Relaxed structures: Ni2In3 with Pt on 3 of 8 Ni sites and Pb on 2 of 12 In sites

The cell and atoms relaxed within their starting symmetry. The learned potential PET-MAD chose the sites of any additives.

The crystal (In10Ni5Pb2Pt3), relaxed in r2SCAN:
20
Lattice="7.0457 -0.0234 0.0298 2.7223 6.5053 0.0292 2.8966 1.9213 8.3572" pbc="T T T"
Pt 4.933 1.717 0.329
In 2.673 3.377 0.685
In 2.888 0.326 1.431
Pt 7.676 1.931 1.826
In 5.558 3.74 2.203
Ni 3.569 5.505 2.442
In 8.261 7.045 2.846
Pb 8.58 4.114 3.532
Ni 6.172 5.69 3.92
In 11.153 7.384 4.291
Ni 6.496 2.735 4.501
In 4.197 4.378 4.997
Pb 4.338 1.372 5.461
Ni 9.107 2.921 5.984
In 7.015 4.649 6.262
Ni 5.022 6.464 6.577
In 9.841 8.033 7.015
In 9.996 5.041 7.616
Pt 7.735 6.681 8.082
In 5.606 8.393 8.369
